Relaxed surfaces of Sb9Te (R-3m)

Miller indices refer to the conventional cell with roughly a = 4.3 Å, c = 235.3 Å. A slab's termination, or an adsorbate's site, needn't be the most stable one. Unless it was free, the lattice is the bulk crystal's, which may come from another functional.

A (0001) slab with Sb34 beyond the crystal's formula (Sb70Te4), relaxed in r2SCAN+D4:
74
Lattice="4.288 0 0 -2.144 3.7135 0 0 0 155.7199" pbc="T T F"
Sb 0 0 7.114
Sb 2.144 1.238 8.637
Sb 0 2.476 11.008
Sb 0 0 12.523
Sb 2.144 1.238 14.859
Sb 0 2.476 16.378
Sb 0 0 18.713
Sb 2.144 1.238 20.231
Sb 0 2.476 22.561
Sb 0 0 24.08
Sb 2.144 1.238 26.411
Sb 0 2.476 27.929
Sb 0 0 30.26
Sb 2.144 1.238 31.778
Sb 0 2.476 34.109
Sb 0 0 35.627
Sb 2.144 1.238 37.957
Sb 0 2.476 39.476
Sb 0 0 41.805
Sb 2.144 1.238 43.325
Sb 0 2.476 45.654
Sb 0 0 47.173
Sb 2.144 1.238 49.501
Sb 0 2.476 51.022
Sb 0 0 53.349
Sb 2.144 1.238 54.871
Sb 0 2.476 57.194
Sb 0 0 58.719
Sb 2.144 1.238 61.037
Sb 0 2.476 62.565
Sb 0 0 64.87
Sb 2.144 1.238 66.405
Sb 0 2.476 68.704
Sb 0 0 70.276
Te 0 2.476 72.907
Sb 2.144 1.238 74.721
Te 0 0 76.477
Te 0 2.476 79.243
Sb 2.144 1.238 80.999
Te 0 0 82.813
Sb 0 2.476 85.444
Sb 0 0 87.016
Sb 2.144 1.238 89.315
Sb 0 2.476 90.85
Sb 0 0 93.155
Sb 2.144 1.238 94.683
Sb 0 2.476 97.001
Sb 0 0 98.526
Sb 2.144 1.238 100.849
Sb 0 2.476 102.371
Sb 0 0 104.698
Sb 2.144 1.238 106.219
Sb 0 2.476 108.547
Sb 0 0 110.066
Sb 2.144 1.238 112.395
Sb 0 2.476 113.915
Sb 0 0 116.244
Sb 2.144 1.238 117.763
Sb 0 2.476 120.093
Sb 0 0 121.611
Sb 2.144 1.238 123.942
Sb 0 2.476 125.46
Sb 0 0 127.791
Sb 2.144 1.238 129.309
Sb 0 2.476 131.64
Sb 0 0 133.159
Sb 2.144 1.238 135.489
Sb 0 2.476 137.007
Sb 0 0 139.342
Sb 2.144 1.238 140.861
Sb 0 2.476 143.196
Sb 0 0 144.711
Sb 2.144 1.238 147.083
Sb 0 2.476 148.606

A (0001) slab with Sb30 beyond the crystal's formula (Sb66Te4), relaxed in r2SCAN+D4:
70
Lattice="4.288 0 0 -2.144 3.7135 0 0 0 147.9403" pbc="T T F"
Sb 0 0 7.006
Sb 2.144 1.238 8.529
Sb 0 2.476 10.9
Sb 0 0 12.415
Sb 2.144 1.238 14.752
Sb 0 2.476 16.271
Sb 0 0 18.608
Sb 2.144 1.238 20.126
Sb 0 2.476 22.458
Sb 0 0 23.977
Sb 2.144 1.238 26.31
Sb 0 2.476 27.829
Sb 0 0 30.162
Sb 2.144 1.238 31.681
Sb 0 2.476 34.014
Sb 0 0 35.533
Sb 2.144 1.238 37.867
Sb 0 2.476 39.386
Sb 0 0 41.719
Sb 2.144 1.238 43.239
Sb 0 2.476 45.572
Sb 0 0 47.092
Sb 2.144 1.238 49.424
Sb 0 2.476 50.946
Sb 0 0 53.274
Sb 2.144 1.238 54.799
Sb 0 2.476 57.121
Sb 0 0 58.649
Sb 2.144 1.238 60.96
Sb 0 2.476 62.494
Sb 0 0 64.805
Sb 2.144 1.238 66.377
Te 0 0 69.013
Sb 0 2.476 70.828
Te 2.144 1.238 72.584
Te 0 0 75.356
Sb 0 2.476 77.113
Te 2.144 1.238 78.927
Sb 0 0 81.563
Sb 2.144 1.238 83.135
Sb 0 2.476 85.446
Sb 0 0 86.981
Sb 2.144 1.238 89.291
Sb 0 2.476 90.819
Sb 0 0 93.141
Sb 2.144 1.238 94.666
Sb 0 2.476 96.994
Sb 0 0 98.516
Sb 2.144 1.238 100.848
Sb 0 2.476 102.368
Sb 0 0 104.701
Sb 2.144 1.238 106.221
Sb 0 2.476 108.554
Sb 0 0 110.074
Sb 2.144 1.238 112.407
Sb 0 2.476 113.926
Sb 0 0 116.26
Sb 2.144 1.238 117.778
Sb 0 2.476 120.112
Sb 0 0 121.63
Sb 2.144 1.238 123.963
Sb 0 2.476 125.482
Sb 0 0 127.814
Sb 2.144 1.238 129.333
Sb 0 2.476 131.669
Sb 0 0 133.188
Sb 2.144 1.238 135.525
Sb 0 2.476 137.04
Sb 0 0 139.411
Sb 2.144 1.238 140.935
